Relaxed point defects in Sc2SiO5 (P21/c)

Each is one defect in a periodic cell, named by the atoms that it adds and removes. Nearby atoms may have rearranged, and its site needn't be the most stable one. Unless it was free, the lattice is the bulk crystal's, which may come from another functional.

One interstitial Cu atom (CuO80Sc32Si16, charge +3), loosely relaxed in r2SCAN:
129
Lattice="7.7345 -6.314 6.4017 7.7345 6.314 6.4017 -2.1225 0 12.7789" pbc="T T T"
O 1.551 0.528 1.46
O 2.824 -2.207 3.541
Sc 0.758 0.765 3.451
O 2.864 0.79 3.78
Sc 3.991 -0.741 4.544
Sc 3.277 2.381 5.114
O 0.418 0.362 5.406
O 4.286 -2.38 5.838
Sc 6.253 -2.382 6.064
Si 6.069 0.619 6.241
O 4.451 0.906 6.175
Sc 6.432 4.061 6.242
O 6.952 -4.355 6.314
O 6.975 1.933 6.333
Si 0.679 -0.68 6.606
O 2.281 -0.967 6.798
O 2.308 2.376 6.943
O 6.443 -0.489 7.439
Sc 3.381 -2.432 7.847
O 9.356 0.2 7.831
O 0.497 0.398 7.846
Cu 7.952 -1.544 7.967
O 5.626 -2.737 8.137
Sc 2.651 0.756 8.223
O 5.605 3.535 8.156
O 8.77 -3.112 8.467
O 8.744 2.68 8.58
O 3.808 -0.745 9.043
O 3.836 2.201 9.32
Si 5.47 -3.791 9.417
Si 5.452 2.518 9.447
O 6.468 -5.058 9.48
Sc 5.73 -0.841 9.538
O 6.379 1.193 9.503
O 8.024 5.078 9.642
Sc -0.321 0.904 9.742
Si 8.962 3.781 9.749
O 1.795 -2.189 9.812
O 7.94 -1.213 9.78
Sc 8.499 0.983 9.802
Si 8.988 -2.499 9.984
O 10.52 -2.16 10.223
O 1.76 0.773 10.158
O 10.569 0.77 10.16
O 5.68 -2.691 10.591
O 5.768 3.602 10.597
O 8.689 -3.685 10.994
Sc 2.871 -0.736 11.009
Sc 11.766 -0.717 11.041
O 8.755 2.754 11.032
O 5 -0.361 11.374
Sc 2.178 2.423 11.356
Sc 10.897 2.396 11.442
O 8.173 0.377 11.748
O -0.624 0.446 11.781
O 3.254 -2.368 12.228
O 12.117 -2.389 12.288
O 12.142 0.996 12.45
O 3.268 0.96 12.548
Sc 5.367 -2.26 12.62
Si 13.743 0.645 12.634
Sc 5.41 4.075 12.595
O 5.865 -4.362 12.686
Si 4.885 0.659 12.674
O 5.844 1.945 12.697
O 7.505 -1.985 12.829
O 7.49 4.329 12.912
Sc 7.928 -4.106 12.99
Si 8.422 -0.669 12.961
Si -0.403 -0.594 12.999
Sc 7.931 2.237 12.974
O 10.03 -0.958 13.159
O 1.19 -0.934 13.191
O 1.245 2.44 13.324
O 10.02 2.369 13.361
O 5.208 -0.45 13.8
O 13.979 -0.428 13.809
Sc 2.384 -2.416 14.167
Sc 11.183 -2.408 14.23
O 8.216 0.386 14.207
O 4.55 -2.779 14.503
O 4.595 3.546 14.532
Sc 10.4 0.729 14.622
Sc 1.661 0.782 14.573
O 7.605 -3.588 14.974
O 7.61 2.722 14.98
O 2.774 -0.762 15.425
O 11.569 -0.763 15.438
O 2.786 2.236 15.615
O 11.604 2.181 15.651
Si 4.398 -3.833 15.758
Sc 4.859 -0.91 15.791
Sc 13.625 -0.906 15.812
Si 4.4 2.521 15.817
O 5.331 -5.129 15.875
O 5.306 1.194 15.904
Si 7.901 -2.496 16.121
O 6.962 -1.19 16.101
Sc 7.42 0.941 16.099
Si 7.905 3.833 16.118
O 6.956 5.13 16.051
O 9.513 -2.202 16.267
O 9.498 0.776 16.524
O 4.633 -2.757 16.94
O 4.653 3.59 16.999
O 7.737 -3.514 17.422
Sc 10.659 -0.727 17.386
O 7.771 2.864 17.44
O 12.838 -0.376 17.72
O 4.035 -0.434 17.756
Sc 9.887 2.408 17.785
O 7.122 0.564 18.119
O 11.089 -2.416 18.573
O 11.06 0.984 18.817
Si 12.658 0.65 19.001
O 6.426 -1.849 19.06
Sc 6.951 -4.088 19.243
Si 7.514 -0.554 19.159
O 9.072 -0.94 19.283
Sc 6.933 2.36 19.312
O 6.403 4.412 19.33
O 8.979 2.358 19.747
O 12.875 -0.437 20.175
Sc 10.244 -2.425 20.482
Sc 9.387 0.751 21.035
O 10.45 -0.823 21.81
O 10.524 2.174 22.017
Sc 12.589 -0.92 22.199
O 11.777 -0.383 24.129

One interstitial Cu atom (CuO80Sc32Si16, charge -1), loosely relaxed in r2SCAN:
129
Lattice="7.7345 -6.314 6.4017 7.7345 6.314 6.4017 -2.1225 0 12.7789" pbc="T T T"
Sc 0.757 0.913 3.422
O 2.803 -2.155 3.526
O 2.868 0.784 3.716
Sc 4.025 -0.731 4.532
Sc 3.223 2.416 4.964
O 0.482 0.442 5.403
O 4.337 -2.311 5.835
O 4.391 0.953 6.01
Sc 6.45 3.979 6.145
Sc 6.406 -2.3 6.225
Si 5.99 0.617 6.208
O 6.944 1.906 6.312
O 6.906 -4.338 6.36
Si 0.688 -0.64 6.585
O 2.281 -0.963 6.795
O 2.33 2.388 6.924
O 6.214 -0.467 7.384
Cu 7.518 5.744 7.694
Sc 3.454 -2.406 7.775
O 0.508 0.413 7.844
O 9.318 0.401 7.796
O 5.629 3.644 8.103
O 5.539 -2.81 8.166
Sc 2.678 0.763 8.234
O 8.665 -3.656 8.592
O 8.697 2.744 8.564
O 3.827 -0.752 9.045
O 3.883 2.216 9.138
Sc 5.905 -0.863 9.408
Si 5.471 2.575 9.38
Si 5.443 -3.768 9.51
O 6.401 1.257 9.45
O 8.039 -1.205 9.626
O 6.396 -5.056 9.668
Si 8.969 -2.519 9.709
Sc -0.313 0.912 9.736
Sc 8.508 0.914 9.735
O 7.997 5.123 9.653
O 10.588 -2.222 9.804
Si 8.941 3.808 9.755
O 1.767 -2.164 9.929
O 10.543 0.788 10.053
O 1.797 0.815 10.169
O 5.8 -2.633 10.605
O 5.682 3.629 10.576
O 8.825 -3.517 11.028
Sc 2.934 -0.72 11.008
Sc 11.774 -0.658 10.962
O 8.765 2.783 11.031
O 5.081 -0.318 11.323
Sc 10.979 2.447 11.344
Sc 2.069 2.424 11.486
O -0.571 0.419 11.733
O 8.181 0.44 11.769
O 12.349 1.16 11.835
O 12.124 -2.427 12.15
O 3.397 -2.408 12.183
O 3.332 0.995 12.53
Sc 5.449 -2.223 12.607
Si 4.949 0.679 12.629
Sc 5.396 4.072 12.598
O 5.878 -4.357 12.696
O 5.907 1.969 12.71
Si -0.204 -0.688 12.819
Si 13.679 0.604 12.806
O 7.554 -1.941 12.873
O 1.4 -0.947 12.92
Si 8.498 -0.635 12.932
O 7.5 4.366 12.877
Sc 7.994 -4.043 12.966
O 10.114 -0.942 13.018
Sc 8.036 2.238 12.96
O 10.164 2.318 13.348
O 1.209 2.406 13.371
O 5.216 -0.435 13.769
Sc 2.5 -2.444 14.079
Sc 11.249 -2.413 14.083
O 12.556 0.332 14.058
O -0.392 0.266 14.192
O 8.348 0.354 14.239
O 4.635 -2.769 14.535
O 4.579 3.555 14.531
Sc 1.688 0.75 14.559
Sc 10.586 0.687 14.675
O 7.685 -3.576 14.99
O 7.696 2.714 14.955
O 2.78 -0.794 15.361
O 11.331 -1.043 15.648
O 2.835 2.179 15.641
Si 4.384 -3.807 15.809
Sc 4.862 -0.914 15.79
Sc 13.401 -0.765 15.783
O 5.375 1.182 15.839
Si 4.452 2.49 15.777
O 5.304 -5.122 15.929
O 11.551 2.245 15.912
O 6.912 -1.215 16.052
Sc 7.485 0.881 16.128
Si 7.907 3.792 16.138
O 6.968 5.095 16.06
Si 7.804 -2.536 16.22
O 9.346 -2.223 16.617
O 9.524 0.752 16.6
O 4.594 -2.724 16.981
O 4.753 3.537 16.958
O 7.53 -3.614 17.43
O 7.749 2.731 17.391
Sc 10.545 -0.787 17.533
O 4.048 -0.386 17.693
Sc 9.954 2.412 17.723
O 12.744 -0.362 17.776
O 7.115 0.402 18.137
O 11.033 -2.438 18.708
O 11.037 0.981 18.987
Si 12.653 0.658 19.072
O 6.577 4.323 19.2
O 6.418 -1.968 19.281
Si 7.355 -0.664 19.324
Sc 6.941 2.216 19.318
Sc 6.833 -4.109 19.352
O 8.976 -0.965 19.492
O 8.994 2.424 19.693
O 12.967 -0.432 20.221
Sc 10.126 -2.411 20.636
Sc 9.375 0.767 20.937
O 10.542 -0.736 21.817
O 10.524 2.237 21.916
Sc 12.597 -0.919 22.251
O 11.772 -0.54 24.271

One interstitial Cu atom (CuO80Sc32Si16, atomic moments summing to 0.8 μB), relaxed in r2SCAN:
129
Lattice="7.7345 -6.314 6.4017 7.7345 6.314 6.4017 -2.1225 0 12.7789" pbc="T T T"
O 1.493 0.396 1.46
Sc 0.724 0.914 3.397
O 2.793 -2.211 3.597
O 2.763 0.715 3.879
Sc 3.947 -0.771 4.677
Sc 3.28 2.424 4.974
O 0.359 0.449 5.391
O 4.374 -2.423 5.856
Sc 6.468 -2.253 6.197
O 4.365 0.939 6.195
Sc 6.466 4.099 6.243
O 6.934 -4.353 6.295
Si 5.988 0.645 6.256
O 6.911 1.962 6.3
Si 0.678 -0.642 6.534
O 2.294 -0.974 6.642
O 2.316 2.416 6.939
O 6.329 -0.454 7.388
Sc 3.469 -2.435 7.764
O 0.566 0.391 7.819
O 9.311 0.402 7.858
O 5.638 -2.795 8.124
Sc 2.722 0.763 8.117
O 5.651 3.562 8.144
O 8.713 -3.594 8.6
O 8.696 2.722 8.604
O 3.875 -0.77 8.964
O 3.844 2.219 9.185
Si 5.457 -3.838 9.395
Sc 5.977 -0.974 9.351
Si 5.448 2.512 9.403
O 6.38 -5.145 9.48
O 6.374 1.201 9.494
O 8.034 -1.204 9.682
Sc -0.272 0.905 9.746
O 7.99 5.099 9.708
Si 8.969 -2.509 9.764
Sc 8.48 0.913 9.779
Si 8.928 3.797 9.787
O 1.777 -2.203 9.853
O 10.57 -2.163 9.893
O 1.792 0.769 10.094
O 10.573 0.785 10.161
O 5.731 -2.794 10.58
O 5.661 3.587 10.591
Sc 2.994 -0.746 10.833
O 8.812 -3.527 11.049
Sc 11.743 -0.72 10.98
O 8.748 2.749 11.053
O 5.285 -0.523 11.256
Sc 2.131 2.434 11.348
Sc 10.923 2.412 11.415
O -0.592 0.422 11.776
O 8.155 0.43 11.799
O 3.549 1.005 12.01
O 3.292 -2.342 12.183
O 12.119 -2.347 12.241
Si 5.122 0.59 12.412
O 12.114 0.971 12.449
Sc 5.389 -2.293 12.586
Si 13.722 0.664 12.627
O 5.945 1.953 12.635
Sc 5.374 4.059 12.6
O 5.861 -4.383 12.738
O 7.48 -1.954 12.885
O 7.476 4.364 12.885
Sc 7.982 -4.052 12.966
Si 8.418 -0.65 12.967
Si -0.378 -0.635 12.976
Sc 7.995 2.26 12.984
O 10.027 -0.952 13.131
O 1.221 -0.933 13.219
O 1.262 2.35 13.352
O 10.05 2.375 13.357
O 5.172 -0.388 13.71
O 13.958 -0.421 13.797
Cu 3.673 1.612 13.913
Sc 11.221 -2.406 14.141
Sc 2.414 -2.388 14.154
O 8.253 0.378 14.254
O 4.56 -2.734 14.515
Sc 10.397 0.726 14.621
O 4.452 3.462 14.606
Sc 1.502 0.698 14.761
O 7.647 -3.585 14.984
O 7.606 2.71 14.989
O 11.548 -0.779 15.44
O 2.72 -0.828 15.507
O 11.583 2.184 15.623
Si 4.407 -3.78 15.794
Sc 4.803 -0.867 15.799
Sc 13.637 -0.919 15.814
O 5.343 -5.089 15.869
O 5.325 1.224 16.018
Si 4.345 2.521 16.015
O 6.974 5.127 16.037
O 6.921 -1.196 16.07
Si 7.892 3.81 16.136
Si 7.858 -2.502 16.163
Sc 7.427 0.905 16.176
O 2.714 2.278 16.179
O 9.463 -2.173 16.371
O 9.517 0.78 16.561
O 4.663 -2.698 16.965
O 4.796 3.675 17.039
O 7.703 -3.554 17.432
Sc 10.666 -0.739 17.388
O 7.752 2.803 17.441
O 3.982 -0.379 17.741
O 12.825 -0.397 17.749
Sc 9.877 2.429 17.808
O 7.112 0.454 18.189
O 11.017 -2.381 18.652
O 11.059 0.969 18.854
Si 12.661 0.629 19.035
O 6.443 -1.954 19.265
O 6.434 4.366 19.294
Sc 6.913 -4.079 19.362
Si 7.352 -0.631 19.358
Sc 6.901 2.267 19.361
O 8.963 -0.939 19.529
O 8.992 2.404 19.745
O 12.892 -0.48 20.195
Sc 10.052 -2.383 20.606
Sc 9.344 0.771 21.008
O 10.511 -0.739 21.83
O 10.534 2.214 22.028
Sc 12.598 -0.876 22.227
O 11.772 -0.356 24.123

One interstitial Cu atom (CuO80Sc32Si16, charge +2, atomic moments summing to 0.9 μB), loosely relaxed in r2SCAN:
129
Lattice="7.7345 -6.314 6.4017 7.7345 6.314 6.4017 -2.1225 0 12.7789" pbc="T T T"
O 1.544 0.412 1.443
O 2.873 -2.187 3.42
O 2.794 0.752 3.794
Sc 3.976 -0.723 4.616
Sc 3.221 2.439 4.981
O 0.371 0.459 5.378
O 4.38 -2.379 5.813
O 4.377 0.97 6.082
Sc 6.465 -2.236 6.226
Si 5.987 0.665 6.243
O 6.926 -4.336 6.319
O 6.924 1.972 6.276
Sc 6.455 4.105 6.259
Si 0.686 -0.628 6.526
O 2.302 -0.947 6.651
O 2.314 2.404 6.935
O 6.272 -0.413 7.406
Sc 3.494 -2.397 7.742
O 0.537 0.39 7.818
O 9.326 0.389 7.878
O 5.647 -2.746 8.131
O 5.644 3.549 8.137
Sc 2.688 0.763 8.156
O 8.724 -3.577 8.6
O 8.663 2.721 8.58
O 3.829 -0.768 9.002
O 3.847 2.215 9.23
Si 5.465 -3.814 9.382
Sc 5.937 -0.927 9.384
Si 5.457 2.52 9.412
O 6.39 -5.12 9.469
O 6.377 1.204 9.543
O 8.006 -1.19 9.693
Sc -0.288 0.909 9.738
Si 8.988 3.829 9.706
O 8.037 5.121 9.675
Sc 8.468 -5.382 9.779
Si 8.949 -2.492 9.774
O 1.723 -2.236 9.849
Sc 8.502 0.914 9.76
O 10.548 -2.158 9.951
O 1.77 0.777 10.093
O 10.61 0.791 10.146
O 5.71 -2.769 10.584
O 5.699 3.613 10.581
Sc 2.896 -0.762 10.869
Sc 11.735 -0.734 10.985
O 8.873 2.811 11.008
O 8.779 -3.521 11.054
O 5.129 -0.496 11.322
Sc 2.126 2.438 11.353
Sc 11.005 2.424 11.359
O -0.618 0.439 11.761
O 8.2 0.474 11.788
O 3.276 -2.351 12.217
O 12.11 -2.369 12.235
O 3.335 0.982 12.224
Si 4.891 0.648 12.419
O 12.097 0.977 12.519
O 5.908 1.948 12.53
Sc 5.375 -2.315 12.563
Si 13.717 0.679 12.644
Sc 5.38 4.121 12.559
O 5.845 -4.359 12.739
O 7.432 -1.901 12.886
Si -0.381 -0.628 12.948
Sc 8.123 2.322 12.852
O 7.495 4.363 12.867
Sc 7.978 -4.047 12.964
Si 8.414 -0.624 12.961
O 10.016 -0.962 13.127
O 1.225 -0.924 13.168
O 10.072 2.411 13.328
O 1.296 2.355 13.352
O 13.992 -0.423 13.793
O 5.166 -0.114 13.841
Sc 2.36 -2.368 14.206
Sc 11.216 -2.414 14.151
O 8.262 0.419 14.246
Cu 5.964 1.594 14.395
O 4.57 -2.66 14.53
Sc 10.474 0.739 14.553
O 4.526 3.396 14.551
Sc 1.525 0.747 14.665
O 7.64 -3.575 14.975
O 7.51 2.683 14.957
O 11.583 -0.772 15.415
O 2.778 -0.704 15.438
O 11.599 2.201 15.576
O 5.349 -5.069 15.837
Si 4.419 -3.759 15.781
Sc 13.67 -0.903 15.799
O 2.685 2.244 15.847
Sc 4.818 -0.909 15.878
Si 4.265 2.581 15.982
O 6.932 5.1 16.048
O 6.94 -1.188 16.076
O 5.283 1.274 16.108
Si 7.842 3.784 16.143
Si 7.878 -2.503 16.152
O 9.48 -2.16 16.335
Sc 7.597 0.808 16.312
O 9.583 0.79 16.554
O 4.669 -2.704 16.978
O 4.647 3.709 17.028
Sc 10.712 -0.75 17.344
O 7.721 -3.536 17.432
O 7.724 2.745 17.421
O 4.019 -0.384 17.746
O 12.839 -0.37 17.742
Sc 9.885 2.434 17.853
O 7.133 0.417 18.225
O 11.043 -2.38 18.619
O 11.049 0.962 18.867
Si 12.654 0.645 19.036
O 6.427 -1.958 19.282
O 6.441 4.366 19.264
Sc 6.904 -4.064 19.358
Si 7.364 -0.664 19.401
Sc 6.894 2.258 19.369
O 8.97 -0.973 19.552
O 8.98 2.406 19.754
O 12.89 -0.47 20.188
Sc 10.12 -2.405 20.543
Sc 9.372 0.75 20.994
O 10.517 -0.782 21.814
O 10.551 2.224 22.022
Sc 12.577 -0.83 22.228
O 11.743 -0.308 24.115

One interstitial Cu atom (CuO200Sc80Si40, charge +1), relaxed in r2SCAN:
321
Lattice="-6.6732 -6.314 -12.7912 7.7345 -12.628 6.4017 -9.8569 -12.628 6.3773" pbc="T T T"
O -8.78 -9.079 -11.049
O -5.719 -9.902 -10.59
Si -8.949 -10.115 -9.77
O -8.013 -11.422 -9.689
O -6.396 -7.518 -9.495
Sc -5.908 -11.714 -9.42
Si -5.458 -8.823 -9.418
O -3.847 -8.516 -9.254
O -3.822 -11.844 -9.038
Sc -11.473 -13.362 -8.241
Sc -2.643 -13.34 -8.244
O -5.621 -9.855 -8.135
O -9.309 -13.012 -7.853
Sc -3.48 -10.216 -7.762
O -6.24 -12.19 -7.4
O -11.111 -15.009 -6.973
O -2.283 -14.992 -7.012
O -2.317 -8.715 -6.943
O -11.086 -17.99 -6.809
O -2.261 -17.979 -6.779
Sc -9.038 -14.839 -6.66
O -2.287 -11.67 -6.748
Si -9.499 -18.326 -6.634
Si -0.661 -18.299 -6.575
O -8.549 -16.999 -6.641
Sc -0.204 -14.864 -6.581
Si -9.486 -11.988 -6.56
O 0.268 -16.988 -6.493
O -8.544 -10.69 -6.469
Sc -6.278 -16.647 -6.33
O -6.926 -14.59 -6.345
O -6.919 -8.279 -6.3
Si -5.986 -13.28 -6.239
Sc -6.441 -10.384 -6.216
Si -5.99 -6.966 -6.233
O -4.382 -13.607 -6.07
O -4.376 -7.281 -6.1
O -4.281 -16.572 -5.902
O -13.133 -16.575 -5.818
O -4.363 -10.262 -5.819
O -0.429 -19.374 -5.394
O -9.211 -19.313 -5.391
O -9.254 -13.103 -5.403
O -0.438 -13.063 -5.396
Sc -3.155 -15.042 -5.084
Sc -3.19 -21.356 -5.034
Sc -12.003 -21.34 -5.016
O -14.976 -18.548 -4.951
Sc -12.057 -15.014 -5.029
Sc -3.216 -8.741 -4.999
O -6.113 -18.55 -4.944
O -6.156 -12.272 -4.939
O -9.833 -21.673 -4.651
Cu -8.307 -16.789 -4.733
O -1.037 -15.4 -4.668
Sc -3.976 -18.196 -4.591
O -9.966 -15.473 -4.604
Sc -4.008 -11.904 -4.56
O -1.068 -9.096 -4.644
Sc -3.993 -5.576 -4.59
Sc -12.862 -18.216 -4.534
O -6.762 -22.524 -4.202
O -6.561 -16.196 -4.211
O -6.779 -9.927 -4.199
O -11.642 -19.688 -3.756
O -2.84 -19.711 -3.768
O -2.861 -13.425 -3.765
O -2.845 -7.091 -3.768
O -11.605 -23.045 -3.57
O -2.83 -16.729 -3.571
O -2.821 -23.055 -3.55
O -2.828 -10.447 -3.511
O -2.825 -4.125 -3.515
Si -10 -22.734 -3.386
Sc -9.574 -19.858 -3.362
Sc -0.756 -19.852 -3.376
Si -1.223 -16.424 -3.38
Sc -9.592 -13.499 -3.359
Sc -0.771 -13.529 -3.375
Si -1.22 -10.123 -3.358
Sc -0.758 -7.225 -3.369
Si -1.216 -3.81 -3.355
O -9.062 -24.036 -3.311
O -0.298 -17.736 -3.287
O -11.759 -16.723 -3.335
O -9.078 -11.426 -3.3
O -0.283 -11.427 -3.283
O -9.175 -17.7 -3.178
Si -10.175 -16.403 -3.213
O -7.451 -20.144 -3.103
O -7.486 -13.868 -3.121
O 1.321 -13.832 -3.099
Sc -6.968 -24.341 -3.025
Si -6.511 -21.454 -3.024
Sc 1.791 -18.029 -2.995
Si -6.503 -15.127 -2.972
Sc -6.974 -11.729 -3.023
Si -6.516 -8.835 -3.038
Sc -6.877 -18.111 -2.934
O -4.905 -8.523 -2.888
O -4.909 -21.126 -2.844
O -4.927 -14.801 -2.726
O -4.886 -24.475 -2.638
O -13.74 -18.214 -2.612
O -4.863 -18.172 -2.608
O -4.895 -11.868 -2.626
O -4.889 -5.551 -2.639
O -9.756 -21.66 -2.204
O -0.968 -21.667 -2.191
O -0.981 -15.346 -2.204
O -0.957 -9.035 -2.195
O -0.946 -2.726 -2.193
O -9.796 -15.279 -2.148
Sc -12.555 -19.696 -1.789
Sc -3.704 -19.697 -1.815
O -6.731 -16.217 -1.758
Sc -3.729 -13.368 -1.783
Sc -3.734 -7.059 -1.827
O -6.681 -22.482 -1.742
O 2.112 -16.171 -1.736
O -6.675 -9.861 -1.75
O -10.354 -25.625 -1.474
O -1.58 -19.329 -1.45
O -10.428 -12.962 -1.452
O -1.591 -13.009 -1.452
O -1.589 -6.698 -1.46
Sc -4.533 -22.839 -1.366
O -10.391 -19.341 -1.448
Sc -13.316 -16.529 -1.417
Sc -4.528 -10.215 -1.387
Sc -4.521 -16.524 -1.33
O -7.307 -24.81 -1.002
O -7.298 -18.533 -0.975
O 1.45 -18.506 -0.986
O -7.318 -12.198 -1.015
O 1.479 -12.188 -1
O -3.373 -21.329 -0.552
O -12.171 -15.017 -0.561
O -3.379 -8.698 -0.573
O -3.363 -15.02 -0.529
O -3.352 -24.296 -0.344
O -12.156 -17.988 -0.327
O -3.346 -17.988 -0.32
O -3.353 -11.667 -0.311
O -3.355 -5.355 -0.334
Si -10.536 -24.604 -0.187
Sc -10.092 -21.2 -0.179
Sc -1.285 -21.2 -0.168
Si -10.548 -18.303 -0.167
Si -1.735 -18.301 -0.162
Sc -1.281 -14.883 -0.175
Si -1.74 -11.981 -0.165
Sc -1.29 -8.564 -0.185
Si -1.746 -5.666 -0.176
Sc -1.285 -2.252 -0.181
O -9.602 -23.299 -0.092
O -9.616 -16.992 -0.108
O -0.81 -16.987 -0.085
Sc -10.092 -14.856 -0.138
O -0.81 -10.672 -0.094
O -0.812 -4.361 -0.09
O -7.974 -27.205 0.086
O -7.99 -20.906 0.104
O -7.978 -14.585 0.085
O 0.818 -14.584 0.09
O 0.813 -8.257 0.094
Sc -7.501 -29.317 0.173
Si -7.051 -25.891 0.166
Sc -7.504 -23.004 0.182
Si -7.051 -19.607 0.205
Sc -7.522 -16.701 0.19
Sc 1.295 -16.696 0.186
Si -7.049 -13.271 0.162
Si 1.75 -13.276 0.16
Sc -7.508 -10.371 0.169
Sc 1.286 -10.376 0.174
Si 1.745 -6.949 0.171
O -5.442 -26.207 0.326
O -5.439 -13.586 0.327
O 3.364 -13.587 0.303
O -5.444 -7.268 0.323
O -5.446 -19.914 0.37
O -5.419 -22.872 0.572
O -5.431 -16.555 0.568
O 3.373 -16.56 0.572
O -5.424 -10.234 0.557
O -10.279 -19.386 0.997
O -1.476 -19.388 1.003
O -10.26 -13.059 1.002
O -1.464 -13.065 0.998
O -1.483 -6.751 0.99
Sc -4.263 -21.357 1.397
Sc 4.52 -15.054 1.396
Sc -4.268 -15.041 1.401
O -7.21 -12.233 1.438
O 1.605 -12.249 1.446
Sc -4.27 -8.72 1.37
O -7.209 -24.873 1.458
O -7.217 -18.557 1.468
O 1.603 -18.573 1.462
O 1.589 -5.915 1.452
O -10.915 -15.406 1.739
O -2.12 -9.088 1.721
Sc -5.071 -24.502 1.845
O -2.114 -21.714 1.752
Sc -5.058 -18.204 1.831
O -2.104 -15.398 1.753
Sc -5.054 -11.879 1.793
Sc 3.762 -11.891 1.791
O -7.831 -28.847 2.191
O -7.833 -22.54 2.201
O -7.855 -16.223 2.193
O 0.953 -16.232 2.199
O -7.845 -9.903 2.192
O 0.93 -9.913 2.175
O -3.922 -26.024 2.646
O -3.899 -19.711 2.642
O -3.891 -13.39 2.619
O 4.905 -13.398 2.63
O -3.898 -7.074 2.622
O -3.882 -23.059 2.873
O -3.877 -16.746 2.864
O -3.882 -10.427 2.863
Si -2.275 -22.741 3.037
Sc -1.816 -19.848 3.026
Si -2.265 -16.438 3.029
Sc -10.608 -13.539 3.014
Sc -1.8 -13.549 3.003
Si -2.272 -10.115 3.006
Sc -1.811 -7.208 2.991
O -10.137 -17.744 3.095
O -1.335 -17.747 3.104
O -1.339 -11.422 3.111
O 0.285 -20.155 3.289
O -8.514 -20.147 3.284
O -8.505 -13.827 3.276
O 0.295 -13.832 3.284
Sc 0.776 -11.725 3.346
Si 1.252 -8.805 3.302
O 0.299 -7.511 3.268
Si -7.595 -27.76 3.363
Sc -8.043 -24.348 3.371
Si -7.577 -21.451 3.365
Sc -8.04 -18.034 3.378
Sc 0.767 -18.044 3.375
Si -7.577 -15.138 3.354
Si 1.226 -15.144 3.359
Sc -8.037 -11.717 3.358
O 2.868 -8.488 3.397
O -5.994 -27.42 3.532
O -5.969 -21.136 3.53
O -5.962 -14.832 3.494
O 2.838 -14.835 3.504
O -5.963 -8.507 3.508
O -5.953 -11.859 3.733
O 2.851 -11.88 3.73
O -5.953 -24.471 3.783
O -5.947 -18.164 3.767
O -2.014 -21.662 4.207
O -2.002 -15.362 4.201
O -2.009 -9.011 4.16
Sc -4.796 -13.378 4.532
Sc -4.828 -25.992 4.619
Sc -4.798 -19.682 4.588
O -7.728 -16.157 4.645
Sc 4.015 -13.378 4.563
O 1.155 -9.823 4.602
O -7.739 -22.476 4.652
O 1.069 -16.163 4.651
O -2.653 -19.318 4.943
O -2.631 -13.061 4.92
O 6.179 -13.03 4.946
Sc 3.316 -10.218 4.898
Sc -5.6 -22.825 5.036
Sc -5.587 -16.522 5.017
Sc 3.215 -16.533 5.001
Sc -5.588 -10.216 4.988
O -8.375 -18.493 5.383
O 0.42 -18.498 5.392
O -8.349 -12.185 5.384
O 0.456 -12.169 5.381
O -4.441 -21.319 5.835
O -4.438 -14.996 5.827
O 4.368 -15.018 5.822
O -4.415 -17.975 6.086
O -4.441 -24.284 6.15
Sc -2.36 -21.193 6.223
Si -2.804 -18.294 6.232
Sc -2.343 -14.884 6.21
Si -2.823 -24.59 6.255
O -1.879 -23.291 6.319
O -1.874 -16.983 6.317
O -0.25 -20.892 6.484
O -9.048 -14.575 6.468
O -0.246 -14.558 6.476
Si 0.68 -19.581 6.562
Sc -8.569 -16.683 6.561
Sc 0.238 -16.682 6.566
Si -8.12 -13.268 6.559
Si 0.703 -13.261 6.553
O -6.501 -19.886 6.706
O 2.312 -13.582 6.707
O -6.516 -13.576 6.765
O -6.484 -16.534 6.947
O -6.492 -22.85 6.972
O 2.317 -16.548 6.951
O -2.529 -19.384 7.392
Sc -5.355 -21.331 7.8
O 0.527 -18.544 7.843
O -3.217 -21.725 8.135
Sc -6.113 -18.178 8.178
Sc 2.676 -18.19 8.199
O -4.937 -19.671 9.007
O -4.959 -23.049 9.344
Si -3.338 -22.737 9.436
Sc -2.863 -19.839 9.401
O -2.408 -24.047 9.5
O -0.764 -20.133 9.679
Si 0.16 -21.447 9.758
O -3.034 -21.643 10.582
O 0.012 -22.473 11.05
